Relaxed point defects in Sc2O2Se (P-3m1)

Each is one defect in a periodic cell, named by the atoms that it adds and removes. Nearby atoms may have rearranged, and its site needn't be the most stable one. Unless it was free, the lattice is the bulk crystal's, which may come from another functional.

Se in place of one Sc atom (O24Sc23Se13, charge -1), loosely relaxed in r2SCAN:
60
Lattice="7.1594 0 -6.4506 -3.5797 6.2002 -6.4506 3.5797 6.2002 6.4506" pbc="T T T"
O 1.795 5.112 -8.875
O 5.342 5.071 -8.842
O 3.565 8.271 -8.829
Sc 3.554 4.109 -8.392
Sc 5.408 7.197 -8.432
Sc 1.761 7.185 -8.313
Se 5.359 3.085 -6.491
Se 0.014 6.182 -6.496
Se 3.583 6.188 -6.471
Se 5.368 9.261 -6.481
Sc -1.788 5.16 -4.552
Sc 1.756 5.194 -4.557
Sc 7.172 8.229 -4.564
Sc 3.574 8.256 -4.575
Sc 5.394 11.285 -4.609
Sc 3.554 2.101 -4.514
Sc 5.322 5.159 -4.524
Sc -0.014 8.269 -4.55
Se 6.417 2.455 -4.306
O 0.011 4.122 -4.054
O 1.794 7.247 -4.061
O 5.365 7.223 -4.052
O 3.587 10.307 -4.071
O 7.148 10.28 -4.066
O 5.256 0.861 -4.038
O 3.497 4.163 -4.048
O 7.22 4.359 -4.032
O -1.524 7.063 -3.986
O 0.001 2.061 -2.433
O 3.585 2.061 -2.41
O 1.766 5.204 -2.422
O 5.337 5.171 -2.406
O 8.983 5.167 -2.415
O 7.172 8.238 -2.42
O 0.038 8.318 -2.399
O 3.587 8.258 -2.431
O 1.833 11.364 -2.435
Sc 1.78 1.034 -1.875
Sc 0.026 4.117 -1.909
Sc 3.545 4.126 -1.885
Sc 7.169 4.181 -1.883
Sc 5.368 7.225 -1.912
Sc 8.983 7.199 -1.913
Sc 1.783 7.251 -1.914
Sc 3.585 10.318 -1.923
Sc 0.025 10.362 -1.895
Se 1.812 3.107 -0.04
Se 5.379 3.101 -0.017
Se -0.016 6.197 -0.036
Se 3.601 6.216 -0.022
Se 7.164 6.203 -0.021
Se 1.804 9.282 -0.007
Se 5.374 9.287 -0.012
Se 0.015 12.364 -0.037
Sc 1.858 5.174 1.863
Sc 5.388 5.169 1.895
Sc 3.587 8.267 1.89
O 3.612 4.158 2.394
O 1.807 7.226 2.391
O 5.369 7.239 2.409

Se in place of one Sc atom (O24Sc23Se13, charge -3), loosely relaxed in r2SCAN:
60
Lattice="7.1594 0 -6.4506 -3.5797 6.2002 -6.4506 3.5797 6.2002 6.4506" pbc="T T T"
Se 3.414 7.441 -10.715
O 1.879 4.99 -8.827
O 5.35 5.099 -8.831
O 3.594 8.311 -8.79
Sc 1.7 7.138 -8.496
Sc 5.437 7.219 -8.464
Sc 3.626 4.069 -8.336
Se 0.05 6.225 -6.566
Se 5.317 3.114 -6.464
Se 3.577 6.214 -6.506
Se 5.394 9.315 -6.485
Sc 1.76 5.216 -4.551
Sc 5.36 5.165 -4.574
Sc 3.614 8.245 -4.612
Sc 7.159 8.257 -4.574
Sc 0.144 8.368 -4.582
Sc 3.51 2.082 -4.549
Sc -1.794 5.192 -4.51
Sc 5.349 11.327 -4.507
O 3.517 4.213 -4.066
O 5.375 7.234 -4.078
O 1.872 7.269 -4.071
O 3.567 10.216 -4.059
O 7.193 10.243 -4.06
O 0.008 4.134 -4.038
O 7.171 4.494 -4.007
O -1 6.922 -3.91
O 4.107 0.33 -3.695
O -0.019 2.1 -2.395
O 3.59 2.26 -2.406
O 1.75 5.241 -2.419
O 5.296 5.199 -2.414
O 9.038 5.209 -2.399
O 7.15 8.215 -2.43
O 3.611 8.261 -2.412
O 0.128 8.445 -2.394
O 1.822 11.447 -2.394
Sc 7.16 4.19 -1.998
Sc 1.855 1.132 -1.917
Sc -0.004 4.14 -1.867
Sc 3.533 4.216 -1.88
Sc 5.363 7.229 -1.923
Sc 1.803 7.296 -1.921
Sc 8.954 7.265 -1.907
Sc 0.055 10.402 -1.927
Sc 3.61 10.35 -1.939
Se 7.175 6.208 -0.086
Se -0.003 6.252 -0.082
Se 0.005 0.044 -0.001
Se 1.82 3.135 0.006
Se 5.418 3.156 -0.037
Se 3.592 6.253 0
Se 5.348 9.304 0.007
Se 1.815 9.354 -0.007
Sc 1.819 5.187 1.897
Sc 5.519 5.284 1.942
Sc 3.539 8.321 1.898
O 3.668 4.25 2.39
O 1.791 7.263 2.391
O 5.267 7.352 2.402

Se in place of one Sc atom (O24Sc23Se13, charge -5), loosely relaxed in r2SCAN:
60
Lattice="7.1594 0 -6.4506 -3.5797 6.2002 -6.4506 3.5797 6.2002 6.4506" pbc="T T T"
O 5.4 5.203 -8.879
O 1.952 5.05 -8.813
O 3.807 8.402 -8.544
Sc 3.683 4.111 -8.396
Sc 1.77 7.228 -8.368
Sc 5.442 7.297 -8.432
Se 5.346 3.174 -6.594
Se 1.819 3.092 -6.456
Se 0.048 6.199 -6.504
Se 3.606 6.197 -6.461
Se 5.468 9.361 -6.375
Sc 1.821 5.175 -4.567
Sc -1.766 5.262 -4.564
Sc 3.632 8.2 -4.601
Sc 0.055 8.339 -4.579
Sc 7.19 8.29 -4.573
Sc 3.609 1.97 -4.476
Sc 5.388 5.127 -4.549
Sc 5.341 11.426 -4.491
Se 6.167 1.478 -4.278
O 0.023 4.186 -4.066
O 3.56 4.16 -4.055
O 1.834 7.239 -4.072
O 5.412 7.207 -4.068
O 3.619 10.14 -4.09
O 7.269 10.318 -4.071
O 7.189 4.495 -4.007
O -1.439 7.153 -4.018
O 3.763 0.086 -3.492
O 7.171 8.24 -2.455
O 0.01 2.138 -2.438
O 1.789 5.228 -2.432
O 5.314 5.187 -2.399
O 9.027 5.196 -2.422
O 3.634 8.239 -2.424
O 0.117 8.351 -2.412
O 1.802 11.298 -2.424
O 3.57 2.232 -2.347
Sc 1.889 1.017 -1.978
Sc 7.201 4.163 -1.976
Sc 3.662 10.423 -2.012
Sc 0.011 4.155 -1.893
Sc 3.549 4.189 -1.871
Sc 5.394 7.227 -1.929
Sc 1.837 7.279 -1.924
Sc 9.024 7.257 -1.912
Sc 0.034 10.373 -1.933
Se 7.214 6.222 -0.087
Se 0.036 6.258 -0.059
Se 1.791 3.127 -0.015
Se 5.409 3.149 0.002
Se 3.62 6.235 -0.013
Se 1.86 9.33 -0.031
Sc 1.829 5.176 1.883
Sc 3.552 8.34 1.874
Sc 5.592 5.27 1.966
O 3.63 4.191 2.374
O 1.821 7.264 2.385
O 5.212 7.314 2.375
Se 3.692 6.166 6.27

Se in place of one Sc atom (O24Sc23Se13, charge -4, atomic moments summing to 0.7 μB), loosely relaxed in r2SCAN:
60
Lattice="7.1594 0 -6.4506 -3.5797 6.2002 -6.4506 3.5797 6.2002 6.4506" pbc="T T T"
O 5.395 5.163 -8.868
O 1.956 5.048 -8.826
O 3.7 8.331 -8.622
Sc 3.673 4.092 -8.383
Sc 1.713 7.185 -8.434
Sc 5.432 7.264 -8.431
Se 5.341 3.158 -6.559
Se 1.815 3.097 -6.457
Se 0.055 6.207 -6.517
Se 3.596 6.195 -6.465
Se 5.432 9.333 -6.436
Sc -1.755 5.229 -4.56
Sc 1.82 5.181 -4.563
Sc 3.617 8.214 -4.608
Sc 0.053 8.335 -4.574
Sc 7.182 8.28 -4.579
Sc 3.603 2.015 -4.483
Sc 5.385 5.153 -4.548
Sc 5.366 11.406 -4.511
Se 6.338 1.582 -4.267
O 0.03 4.172 -4.061
O 1.829 7.243 -4.07
O 5.401 7.227 -4.07
O 3.639 10.166 -4.087
O 7.243 10.304 -4.079
O 3.562 4.173 -4.044
O 7.185 4.501 -3.998
O -1.43 7.117 -4.004
O 3.874 0.152 -3.532
O 0 2.124 -2.424
O 3.568 2.24 -2.354
O 1.788 5.228 -2.425
O 5.322 5.198 -2.392
O 9.027 5.192 -2.417
O 3.623 8.246 -2.425
O 7.175 8.233 -2.45
O 0.102 8.35 -2.412
O 1.826 11.341 -2.422
Sc 7.183 4.164 -1.977
Sc 3.661 10.399 -1.996
Sc 1.866 1.053 -1.947
Sc 0.022 4.147 -1.885
Sc 3.553 4.197 -1.855
Sc 5.386 7.235 -1.925
Sc 9.007 7.245 -1.916
Sc 1.826 7.279 -1.92
Sc 0.044 10.374 -1.94
Se 0.03 6.25 -0.059
Se 7.216 6.221 -0.071
Se 0.09 12.349 -0.148
Se 1.784 3.125 -0.008
Se 5.411 3.144 0
Se 3.623 6.244 -0.001
Se 1.852 9.325 -0.03
Sc 1.832 5.176 1.888
Sc 3.557 8.328 1.879
Sc 5.594 5.281 1.961
O 3.642 4.196 2.382
O 1.814 7.263 2.387
O 5.244 7.334 2.391

Sc in place of one O atom (O23Sc25Se12, charge +1, atomic moments summing to 1.7 μB), loosely relaxed in r2SCAN:
60
Lattice="7.1594 0 -6.4506 -3.5797 6.2002 -6.4506 3.5797 6.2002 6.4506" pbc="T T T"
O 5.427 4.999 -8.883
O 1.659 5.057 -8.887
Sc 3.595 8.271 -8.676
Sc 3.54 4.143 -8.392
Sc 5.813 6.941 -8.23
Sc 1.326 6.993 -8.226
Se 3.575 6.266 -6.659
Se 5.316 9.26 -6.646
Se 1.787 3.131 -6.452
Se 5.301 3.171 -6.477
Se 7.133 12.308 -6.48
Se -0.179 6.158 -6.308
Sc 7.156 2.065 -4.988
Sc 1.768 5.18 -4.573
Sc 3.587 8.267 -4.626
Sc 7.162 8.251 -4.578
Sc 3.576 2.133 -4.507
Sc -1.827 5.146 -4.499
Sc 5.406 5.157 -4.507
Sc -0.02 8.223 -4.514
Sc 5.362 11.391 -4.514
O 0.034 4.092 -4.061
O 3.609 4.194 -4.068
O 1.85 7.226 -4.122
O 5.346 7.276 -4.119
O 3.55 10.299 -4.121
O 7.098 10.325 -4.072
O 5.642 1.186 -3.777
O 7.158 3.827 -3.777
O -2.071 7.392 -3.772
O 3.579 8.268 -2.45
O 0.003 2.062 -2.417
O 3.422 2.092 -2.442
O 1.811 5.166 -2.431
O 5.337 5.336 -2.427
O 9.049 5.299 -2.436
O 0.167 8.219 -2.425
O 7.148 8.273 -2.434
O 1.779 11.346 -2.436
Sc 1.71 0.998 -1.938
Sc 0.069 4.076 -1.942
Sc 3.609 4.159 -1.937
Sc 1.884 7.196 -1.939
Sc 5.351 7.339 -1.933
Sc 8.968 7.32 -1.94
Sc 0.003 10.285 -1.937
Sc 3.496 10.272 -1.931
Sc 7.185 4.66 -1.766
Se 5.431 3.073 -0.199
Se 1.882 3.115 -0.028
Se 3.606 6.186 0
Se 1.767 9.283 -0.002
Se 0.119 6.063 0.147
Se 7.223 6.371 0.153
Sc 1.846 5.13 1.948
Sc 5.381 5.17 1.872
Sc 3.579 8.261 1.861
O 3.612 4.076 2.385
O 5.338 7.211 2.391
O 1.795 7.275 2.39

Sc in place of one O atom (O23Sc25Se12, charge +3, atomic moments summing to 1.7 μB), loosely relaxed in r2SCAN:
60
Lattice="7.1594 0 -6.4506 -3.5797 6.2002 -6.4506 3.5797 6.2002 6.4506" pbc="T T T"
O 5.444 5.014 -8.906
O 1.641 5.068 -8.885
Sc 3.565 8.234 -8.729
Sc 3.537 4.128 -8.383
Sc 5.805 6.906 -8.202
Sc 1.307 6.973 -8.202
Se 3.57 6.274 -6.691
Se 5.292 9.246 -6.713
Se 1.797 3.139 -6.457
Se 5.306 3.172 -6.472
Se 7.127 12.314 -6.459
Se -0.191 6.169 -6.29
Sc 7.163 2.087 -5.003
Sc 1.774 5.176 -4.576
Sc 7.169 8.237 -4.572
Sc 3.578 8.266 -4.624
Sc 3.567 2.149 -4.502
Sc -1.841 5.077 -4.529
Sc 5.406 5.166 -4.499
Sc -0.034 8.235 -4.478
Sc 5.358 11.39 -4.506
O 0.038 4.098 -4.071
O 3.623 4.207 -4.058
O 1.832 7.232 -4.129
O 5.348 7.282 -4.131
O 3.554 10.297 -4.138
O 7.077 10.317 -4.069
O 5.647 1.209 -3.741
O 7.143 3.83 -3.742
O -2.066 7.439 -3.726
O 3.575 8.27 -2.457
O 0.01 2.062 -2.425
O 3.42 2.085 -2.436
O 1.797 5.171 -2.439
O 9.03 5.298 -2.432
O 5.374 5.356 -2.421
O 0.152 8.176 -2.411
O 7.157 8.263 -2.437
O 1.79 11.355 -2.433
Sc 1.705 1.003 -1.941
Sc 0.078 4.058 -1.95
Sc 3.603 4.17 -1.927
Sc 1.894 7.194 -1.93
Sc 8.983 7.331 -1.941
Sc 5.343 7.358 -1.93
Sc 0.02 10.29 -1.924
Sc 3.49 10.258 -1.931
Sc 7.187 4.681 -1.753
Se 5.457 3.074 -0.261
Se 1.893 3.12 -0.016
Se 3.615 6.181 -0.001
Se 1.756 9.276 -0.001
Se 0.121 6.056 0.148
Se 7.226 6.374 0.141
Sc 3.59 8.257 1.847
Sc 1.871 5.146 1.942
Sc 5.382 5.176 1.877
O 3.622 4.063 2.395
O 5.348 7.212 2.384
O 1.802 7.265 2.386

Sc in place of one O atom (O23Sc25Se12, charge +5), loosely relaxed in r2SCAN:
60
Lattice="7.1594 0 -6.4506 -3.5797 6.2002 -6.4506 3.5797 6.2002 6.4506" pbc="T T T"
O 5.051 7.505 -10.067
O 5.451 5.039 -8.88
Sc 3.583 8.3 -8.908
O 1.592 5.105 -8.847
Sc 3.522 4.134 -8.36
Sc 5.856 6.898 -8.107
Sc 1.258 6.979 -8.115
Se 3.557 6.325 -6.772
Se 5.27 9.227 -6.756
Se 1.789 3.165 -6.436
Se 5.288 3.195 -6.427
Se 7.122 12.281 -6.417
Se -0.216 6.17 -6.252
Sc 7.164 2.063 -5.135
Sc 3.574 8.26 -4.603
Sc 3.496 2.188 -4.488
Sc -1.84 5.011 -4.506
Sc 1.758 5.176 -4.536
Sc 7.167 8.227 -4.536
Sc 5.341 11.371 -4.45
Sc 5.409 5.178 -4.438
Sc -0.022 8.231 -4.428
O 1.834 7.232 -4.123
O 5.34 7.274 -4.124
O 3.548 10.281 -4.125
O 0.03 4.09 -4.05
O 3.621 4.239 -4.03
O 7.051 10.304 -4.036
O 5.742 1.229 -3.617
O 7.143 3.772 -3.639
O -0.001 2.067 -2.393
O 3.42 2.06 -2.419
O 1.787 5.165 -2.408
O 9.034 5.307 -2.398
O 5.41 5.371 -2.381
O 0.158 8.134 -2.374
O 3.575 8.265 -2.44
O 7.157 8.264 -2.402
O 1.789 11.365 -2.405
Sc 1.681 1.006 -1.929
Sc 0.075 4.057 -1.933
Sc 3.606 4.184 -1.904
Sc 1.919 7.181 -1.899
Sc 8.981 7.344 -1.926
Sc 5.339 7.373 -1.904
Sc 3.473 10.243 -1.906
Sc 0.034 10.282 -1.899
Sc 7.208 4.745 -1.642
Se 5.492 3.06 -0.32
Se 1.916 3.123 0.021
Se 3.628 6.164 0.023
Se 1.74 9.255 0.02
Se 0.131 6.029 0.197
Se 7.246 6.409 0.215
Sc 5.386 5.186 1.917
Sc 3.578 8.254 1.86
Sc 1.911 5.165 1.979
O 3.642 4.044 2.426
O 5.326 7.223 2.405
O 1.799 7.261 2.409

Sc in place of one O atom (O23Sc25Se12, charge -1, atomic moments summing to 1.7 μB), loosely relaxed in r2SCAN:
60
Lattice="7.1594 0 -6.4506 -3.5797 6.2002 -6.4506 3.5797 6.2002 6.4506" pbc="T T T"
O 1.644 5.048 -8.896
O 5.424 4.997 -8.885
Sc 3.593 8.268 -8.65
Sc 3.536 4.201 -8.406
Sc 1.332 6.995 -8.234
Sc 5.815 6.953 -8.244
Se 3.569 6.277 -6.652
Se 5.317 9.27 -6.64
Se 1.787 3.123 -6.456
Se 5.306 3.179 -6.466
Se 7.139 12.316 -6.471
Se -0.173 6.157 -6.311
Sc 7.155 2.063 -4.976
Sc 1.779 5.166 -4.57
Sc 3.564 8.267 -4.621
Sc 3.579 2.134 -4.516
Sc -1.837 5.148 -4.503
Sc 5.483 5.194 -4.462
Sc -0.027 8.228 -4.516
Sc 7.153 8.185 -4.539
Sc 5.353 11.378 -4.531
O 0.03 4.103 -4.059
O 3.597 4.18 -4.077
O 1.843 7.209 -4.116
O 5.297 7.288 -4.135
O 3.539 10.293 -4.123
O 7.1 10.344 -4.096
O 5.645 1.196 -3.766
O 7.183 3.773 -3.756
O -2.049 7.405 -3.773
O -0.003 2.062 -2.409
O 3.413 2.078 -2.44
O 1.81 5.154 -2.426
O 5.24 5.266 -2.394
O 9.154 5.264 -2.411
O 0.182 8.225 -2.424
O 3.585 8.255 -2.449
O 7.144 8.409 -2.425
O 1.788 11.344 -2.438
Sc 5.447 7.281 -1.97
Sc 8.865 7.286 -1.98
Sc 1.695 1.002 -1.938
Sc 0.056 4.072 -1.937
Sc 3.585 4.138 -1.945
Sc 7.196 4.718 -1.87
Sc 1.895 7.183 -1.935
Sc 0.031 10.278 -1.94
Sc 3.502 10.25 -1.935
Se 5.424 3.074 -0.186
Se 1.876 3.116 -0.022
Se 3.602 6.189 0.014
Se 1.768 9.277 0
Se 0.124 6.07 0.126
Se 7.216 6.363 0.153
Sc 5.368 5.167 1.864
Sc 3.599 8.272 1.876
Sc 1.786 5.182 1.987
O 3.621 4.065 2.378
O 5.338 7.209 2.391
O 1.844 7.321 2.371

Sc in place of one O atom (O23Sc25Se12, charge -3), relaxed in r2SCAN:
60
Lattice="7.1594 0 -6.4506 -3.5797 6.2002 -6.4506 3.5797 6.2002 6.4506" pbc="T T T"
O 5.074 7.405 -10.195
O 1.729 4.994 -8.87
O 5.371 4.957 -8.865
Sc 3.582 8.272 -8.586
Sc 3.543 4.165 -8.395
Sc 5.875 6.922 -8.33
Sc 1.272 6.959 -8.341
Se 3.586 6.266 -6.638
Se 5.318 9.265 -6.618
Se 5.316 3.159 -6.453
Se 7.135 12.323 -6.459
Se 1.782 3.12 -6.438
Se -0.166 6.155 -6.325
Sc 7.163 2.068 -4.956
Sc 7.157 8.24 -4.559
Sc 3.585 8.268 -4.608
Sc 3.566 2.083 -4.489
Sc -1.791 5.161 -4.478
Sc 1.744 5.183 -4.546
Sc 5.42 5.187 -4.503
Sc -0.015 8.186 -4.501
Sc 5.31 11.412 -4.498
O 0.03 4.06 -4.076
O 3.607 4.183 -4.092
O 1.877 7.226 -4.133
O 5.335 7.285 -4.127
O 3.543 10.266 -4.129
O 7.107 10.342 -4.094
O 7.171 3.795 -3.75
O 5.689 1.211 -3.74
O 0 2.064 -2.407
O 3.393 2.166 -2.426
O 1.895 5.113 -2.42
O 5.253 5.299 -2.421
O 9.126 5.281 -2.435
O 0.18 8.301 -2.418
O 3.585 8.264 -2.449
O 7.153 8.379 -2.428
O 1.69 11.298 -2.428
Sc 1.762 0.953 -1.967
Sc 0.077 4.151 -1.965
Sc 1.831 7.152 -1.97
Sc 5.425 7.305 -1.956
Sc 8.902 7.297 -1.965
Sc 3.491 10.335 -1.96
Sc 3.627 4.144 -1.94
Sc 7.19 4.724 -1.883
Sc -0.022 10.278 -1.943
Se 5.433 3.065 -0.182
Se 1.874 3.11 -0.003
Se 3.603 6.194 0.013
Se 1.774 9.282 0.005
Se 0.115 6.077 0.143
Se 7.209 6.359 0.145
Sc 1.824 5.159 1.947
Sc 5.404 5.184 1.898
Sc 3.576 8.261 1.889
O 3.599 4.07 2.359
O 5.295 7.223 2.376
O 1.811 7.301 2.377

Sc in place of one O atom (O23Sc25Se12, charge +2, atomic moments summing to 2.5 μB), loosely relaxed in r2SCAN:
60
Lattice="7.1594 0 -6.4506 -3.5797 6.2002 -6.4506 3.5797 6.2002 6.4506" pbc="T T T"
O 5.427 5.013 -8.892
O 1.66 5.061 -8.885
Sc 3.583 8.267 -8.658
Sc 3.539 4.131 -8.384
Sc 5.808 6.944 -8.217
Sc 1.324 6.997 -8.218
Se 3.574 6.261 -6.657
Se 5.318 9.26 -6.65
Se 1.789 3.13 -6.453
Se 5.308 3.167 -6.472
Se 7.132 12.315 -6.475
Se -0.181 6.163 -6.305
Sc 7.161 2.064 -4.987
Sc 1.777 5.174 -4.581
Sc 7.161 8.246 -4.581
Sc 3.583 8.266 -4.624
Sc 3.566 2.138 -4.509
Sc -1.842 5.118 -4.512
Sc 5.398 5.164 -4.508
Sc -0.011 8.242 -4.512
Sc 5.359 11.387 -4.514
O 0.033 4.112 -4.064
O 3.614 4.194 -4.065
O 1.837 7.223 -4.122
O 5.351 7.275 -4.119
O 3.552 10.296 -4.121
O 7.093 10.328 -4.069
O 5.636 1.178 -3.777
O 7.154 3.831 -3.776
O -2.045 7.383 -3.78
O 3.579 8.266 -2.451
O -0.001 2.068 -2.422
O 3.422 2.092 -2.442
O 1.801 5.169 -2.436
O 5.343 5.332 -2.429
O 9.05 5.288 -2.439
O 0.158 8.205 -2.431
O 7.151 8.272 -2.437
O 1.788 11.356 -2.436
Sc 1.706 1.005 -1.942
Sc 0.066 4.075 -1.941
Sc 3.6 4.167 -1.928
Sc 1.888 7.198 -1.932
Sc 5.351 7.337 -1.93
Sc 8.969 7.315 -1.943
Sc 0.02 10.292 -1.933
Sc 3.501 10.268 -1.932
Sc 7.187 4.655 -1.762
Se 5.43 3.073 -0.203
Se 1.88 3.114 -0.022
Se 3.608 6.185 0
Se 1.765 9.282 -0.002
Se 0.116 6.061 0.148
Se 7.222 6.373 0.149
Sc 1.858 5.139 1.942
Sc 5.386 5.176 1.869
Sc 3.579 8.265 1.857
O 3.616 4.072 2.385
O 5.336 7.216 2.388
O 1.794 7.266 2.387

Sc in place of one O atom (O23Sc25Se12, charge +4, atomic moments summing to 0.8 μB), loosely relaxed in r2SCAN:
60
Lattice="7.1594 0 -6.4506 -3.5797 6.2002 -6.4506 3.5797 6.2002 6.4506" pbc="T T T"
O 5.008 7.443 -10.077
O 5.466 5.032 -8.897
O 1.628 5.085 -8.891
Sc 3.538 8.232 -8.827
Sc 3.531 4.136 -8.39
Sc 1.29 6.982 -8.209
Sc 5.85 6.897 -8.129
Se 3.573 6.305 -6.751
Se 5.283 9.233 -6.758
Se 1.801 3.154 -6.459
Se 5.285 3.195 -6.485
Se 7.128 12.297 -6.457
Se -0.196 6.175 -6.276
Sc 7.109 2.078 -5.08
Sc 1.764 5.176 -4.572
Sc 7.177 8.236 -4.564
Sc 3.589 8.266 -4.626
Sc 3.546 2.164 -4.502
Sc -1.834 5.058 -4.523
Sc 5.411 5.163 -4.468
Sc -0.012 8.226 -4.473
Sc 5.352 11.389 -4.502
O 0.038 4.089 -4.073
O 3.621 4.227 -4.057
O 1.846 7.236 -4.142
O 5.354 7.279 -4.138
O 3.56 10.291 -4.149
O 7.072 10.319 -4.069
O 5.623 1.227 -3.763
O 7.079 3.777 -3.688
O 3.584 8.272 -2.46
O 0.013 2.058 -2.422
O 3.41 2.092 -2.436
O 1.792 5.172 -2.435
O 9.032 5.295 -2.437
O 5.389 5.367 -2.404
O 0.15 8.134 -2.412
O 7.165 8.267 -2.437
O 1.796 11.356 -2.433
Sc 0.084 4.05 -1.957
Sc 1.704 1 -1.943
Sc 3.601 4.181 -1.924
Sc 1.918 7.191 -1.932
Sc 8.986 7.335 -1.949
Sc 5.351 7.368 -1.927
Sc 0.032 10.282 -1.925
Sc 3.492 10.257 -1.929
Sc 7.207 4.706 -1.712
Se 5.474 3.075 -0.296
Se 1.895 3.114 0.015
Se 3.622 6.174 0
Se 1.75 9.268 -0.006
Se 7.229 6.39 0.148
Se 0.139 6.036 0.169
Sc 3.595 8.253 1.841
Sc 1.91 5.156 1.942
Sc 5.391 5.176 1.882
O 3.641 4.045 2.4
O 5.348 7.21 2.382
O 1.807 7.264 2.384

Sc in place of one O atom (O23Sc25Se12, charge -2, atomic moments summing to 1 μB), loosely relaxed in r2SCAN:
60
Lattice="7.1594 0 -6.4506 -3.5797 6.2002 -6.4506 3.5797 6.2002 6.4506" pbc="T T T"
O 1.727 5.002 -8.871
O 5.445 5.015 -8.886
Sc 3.571 8.265 -8.639
Sc 3.561 4.184 -8.396
Sc 1.274 6.962 -8.31
Sc 5.804 6.96 -8.243
Se 3.56 6.263 -6.647
Se 5.304 9.27 -6.634
Se 5.323 3.17 -6.464
Se 7.128 12.324 -6.47
Se 1.788 3.121 -6.446
Se -0.173 6.155 -6.312
Sc 7.156 2.06 -4.981
Sc 1.798 5.158 -4.576
Sc 3.57 8.271 -4.62
Sc 3.588 2.088 -4.486
Sc -1.846 5.145 -4.51
Sc 5.489 5.198 -4.462
Sc -0.012 8.242 -4.533
Sc 7.161 8.181 -4.537
Sc 5.322 11.415 -4.503
O 0.034 4.114 -4.064
O 3.6 4.191 -4.076
O 1.84 7.207 -4.125
O 5.302 7.294 -4.129
O 3.537 10.273 -4.123
O 7.118 10.345 -4.094
O 5.658 1.215 -3.768
O -2.052 7.372 -3.791
O 7.174 3.762 -3.749
O 3.583 8.269 -2.451
O 0.016 2.069 -2.409
O 3.399 2.156 -2.422
O 1.804 5.168 -2.43
O 5.246 5.282 -2.388
O 9.141 5.269 -2.409
O 0.175 8.2 -2.438
O 7.157 8.396 -2.421
O 1.705 11.298 -2.428
Sc 1.761 0.949 -1.956
Sc 5.44 7.299 -1.966
Sc 8.892 7.289 -1.979
Sc 3.498 10.328 -1.951
Sc 0.068 4.064 -1.941
Sc 3.588 4.161 -1.939
Sc 7.192 4.721 -1.87
Sc 1.904 7.199 -1.938
Sc -0.016 10.251 -1.942
Se 5.414 3.077 -0.185
Se 1.861 3.118 -0.01
Se 3.605 6.193 0.015
Se 1.771 9.278 -0.003
Se 0.13 6.066 0.133
Se 7.212 6.36 0.137
Sc 5.391 5.182 1.89
Sc 3.601 8.281 1.88
Sc 1.772 5.177 1.986
O 3.599 4.052 2.369
O 5.311 7.215 2.383
O 1.856 7.319 2.374

Sc in place of one Se atom (O24Sc25Se11, charge +1, atomic moments summing to 1.6 μB), relaxed in r2SCAN:
60
Lattice="7.1594 0 -6.4506 -3.5797 6.2002 -6.4506 3.5797 6.2002 6.4506" pbc="T T T"
O 1.759 5.164 -8.807
O 3.574 8.274 -8.831
O 5.402 5.165 -8.691
Sc 3.569 4.147 -8.295
Sc 1.764 7.256 -8.333
Sc 5.348 7.267 -8.301
Se 1.802 9.289 -6.461
Se 5.469 9.476 -6.463
Se 1.772 3.115 -6.439
Se 5.371 3.056 -6.436
Se -0.193 6.157 -6.42
Se 3.554 6.239 -6.432
Se 7.149 6.244 -6.436
Sc 5.365 5.176 -4.554
Sc -0.005 8.213 -4.608
Sc 7.128 2.029 -4.535
Sc 3.575 2.078 -4.542
Sc 1.828 5.149 -4.523
Sc 3.575 8.283 -4.534
Sc 7.177 8.302 -4.523
Sc 5.305 11.439 -4.456
Sc -1.614 5.17 -4.23
O 7.113 4.122 -4.064
O 1.795 7.212 -4.063
O 5.375 7.279 -4.053
O 7.227 10.479 -4.124
O 5.342 1.057 -3.995
O 0.092 4.102 -3.951
O 3.589 4.137 -4.037
O -1.805 7.223 -3.99
O 3.504 10.36 -4.007
O 8.89 5.152 -2.503
O -0.001 8.203 -2.466
O -0.015 2.076 -2.418
O 3.572 2.081 -2.403
O 1.82 5.17 -2.382
O 5.363 5.203 -2.418
O 3.569 8.271 -2.418
O 7.151 8.348 -2.432
O 1.635 11.334 -2.305
Sc -0.132 10.23 -2.212
Sc 1.739 1.074 -1.967
Sc 3.592 4.139 -1.89
Sc 7.125 4.151 -1.943
Sc 1.797 7.21 -1.924
Sc 8.996 7.208 -1.899
Sc 5.382 7.264 -1.916
Sc 3.533 10.32 -1.895
Sc 0.054 4.102 -1.801
Se 1.757 3.027 0.005
Se 3.582 6.202 -0.014
Se 7.199 6.209 -0.014
Se 1.83 9.23 0.017
Sc 0.527 11.482 0.021
Sc 1.716 5.188 1.827
Sc 5.346 5.174 1.845
Sc 3.585 8.249 1.92
O 3.544 4.104 2.247
O 1.785 7.244 2.405
O 5.371 7.2 2.388
